Relaxed point defects in Cu2CdGeTe2S2 (C2)

Each is one defect in a periodic cell, named by the atoms that it adds and removes. Nearby atoms may have rearranged, and its site needn't be the most stable one. Unless it was free, the lattice is the bulk crystal's, which may come from another functional.

One interstitial Cl atom (Cd6ClCu12Ge6S12Te12, charge +1), loosely relaxed in HSE06:
49
Lattice="3.6752 -8.746 5.2514 3.6752 8.746 5.2514 -5.1546 0 10.4795" pbc="T T T"
S 0.375 1.353 2.196
Cu 1.255 -2.902 3.671
Cu 1.342 2.972 3.664
Te -0.524 -1.245 4.576
Cd 3.649 -6.033 5.334
Cd 3.616 -0.051 5.27
Te 1.569 -4.235 5.876
Te 1.53 1.702 5.919
Cu -0.298 0.085 6.8
S 4.227 -1.49 7.319
S -2.06 1.47 7.332
S 4.266 4.406 7.274
Ge 2.407 -2.742 7.786
Ge 2.391 3.283 7.763
S 0.57 -1.495 8.259
S 0.594 4.503 8.335
Cu -1.107 3.013 8.771
Cu 4.991 -0.002 8.893
Cu -1.176 -2.808 8.991
Te 3.154 -4.203 9.764
Te 3.032 1.797 9.801
Te -3 -1.174 9.855
Cd 1.049 -5.94 10.467
Cd 0.969 -0.899 10.604
Cd 1.103 5.767 10.552
Te 0.302 1.805 10.737
Te 5.176 -1.229 11.148
Te -0.996 -4.158 11.217
Cu 3.386 -2.879 11.965
Cl -1.993 1.712 11.99
Cu 3.431 3.006 12.134
Cu -3.163 -0.322 12.269
S 1.744 4.475 12.682
S 1.639 -1.658 12.833
Ge -0.087 3.206 13.133
Ge -0.221 -8.478 13.16
Ge 5.882 0.199 13.168
Ge -0.21 -2.888 13.31
S 4.058 1.408 13.677
S -1.986 4.374 13.679
S -2.022 -1.617 13.789
Cu 2.359 -0.017 14.27
Te 0.59 1.649 15.066
Te 0.677 -4.37 15.222
Cd -1.466 5.858 15.698
Te 2.658 -1.268 16.502
Cu 0.844 2.941 17.31
Cu 0.854 -2.912 17.382
S 1.566 1.449 18.912

One interstitial Cl atom (Cd6ClCu12Ge6S12Te12, atomic moments summing to 0.8 μB), loosely relaxed in HSE06:
49
Lattice="3.6752 -8.746 5.2514 3.6752 8.746 5.2514 -5.1546 0 10.4795" pbc="T T T"
S 0.469 1.246 2.076
Cu 1.359 -2.915 3.633
Cu 1.114 2.931 3.777
Te -0.488 -1.357 4.572
Cd 3.576 -5.953 5.185
Te 1.459 -4.177 5.908
Te 1.545 1.651 5.916
Cu -0.254 -0.023 6.789
Cl 4.554 -4.521 7.212
S 4.16 -1.377 7.328
S -2.032 1.389 7.28
S 4.287 4.29 7.367
Ge 2.365 -2.684 7.846
Ge 2.341 -8.656 7.89
Ge 2.393 3.166 7.854
S 0.525 -1.465 8.396
S 0.529 4.317 8.416
Cu -1.217 -2.908 8.846
Cu 4.979 0.008 8.939
Cu -1.215 2.854 8.862
Te -2.934 -1.203 9.793
Te 3.175 1.651 9.783
Te 2.992 -4.125 9.961
Cd 0.997 0.01 10.44
Cd 0.964 -5.981 10.487
Cd 1.135 5.63 10.548
Te -1.085 -4.172 11.115
Te 5.242 -1.34 11.166
Te -1.061 1.73 11.25
Cu -2.826 -0.01 12.109
Cu 3.492 2.81 12.085
Cu 3.407 -2.857 12.184
S 1.63 -1.416 12.484
S 1.77 4.262 12.589
Ge -0.183 -2.656 12.985
Ge -0.185 -8.561 13.102
Ge -0.087 3.151 13.201
S -2.03 -1.515 13.633
S 4.199 1.331 13.664
S -1.744 4.418 13.859
Cu 2.435 -0.069 14.148
Te 0.634 -4.186 14.816
Te 0.678 1.572 15.07
Cd -1.493 -0.074 15.681
Cd -1.311 5.845 15.873
Te 2.718 -1.345 16.407
Cu 0.865 -2.862 17.155
Cu 0.872 2.858 17.31
S 1.624 1.356 18.877

One interstitial Cl atom (Cd6ClCu12Ge6S12Te12, charge -1), relaxed in HSE06:
49
Lattice="3.6752 -8.746 5.2514 3.6752 8.746 5.2514 -5.1546 0 10.4795" pbc="T T T"
S 0.32 1.156 2.036
Cu 1.332 -2.94 3.667
Cu 1.842 3.574 4.196
Te -0.578 -1.419 4.529
Te 1.642 1.636 5.823
Te 1.599 -4.235 5.922
Cu -0.222 -0.005 6.681
S -2.024 1.394 7.156
S 4.214 -1.485 7.326
S 4.334 4.181 7.44
Ge 2.408 3.057 7.846
Ge 2.41 -2.729 7.857
S 0.564 -1.486 8.3
S 0.504 4.183 8.364
Cu -1.182 -2.938 8.716
Cu 5.073 -0.082 8.944
Cu -1.355 2.82 8.851
Te -2.731 -1.067 9.675
Te 3.097 -4.245 9.83
Te 3.208 1.551 9.773
Cd 0.993 -6.001 10.339
Cd 0.943 0.027 10.382
Cd 1.02 5.579 10.449
Te -1.117 -4.242 10.964
Te 5.245 -1.512 11.133
Te -1.146 1.673 11.27
Cu 3.507 2.807 12.017
Cu 3.327 -3.012 12.083
Cu -3.018 -0.121 12.1
S 1.618 -1.464 12.357
S 1.752 4.237 12.488
Ge -0.181 -2.739 12.823
Ge -0.171 -8.577 12.964
Ge 5.909 -0.002 13.066
Ge -0.141 3.209 13.188
S -2.038 -1.593 13.544
S 4.105 1.24 13.6
Cu 2.332 -0.165 14.092
S -1.399 4.754 14.205
Te 0.623 -4.085 14.746
Te 0.642 1.548 15.015
Cd -1.46 -0.203 15.631
Cd -1.433 -5.954 15.704
Cd -0.988 6.182 16.332
Te 2.581 -1.438 16.381
Cu 0.899 2.769 17.282
Cl 0.123 -4.958 17.598
Cu 0.991 -2.75 17.946
S 1.684 1.332 18.884
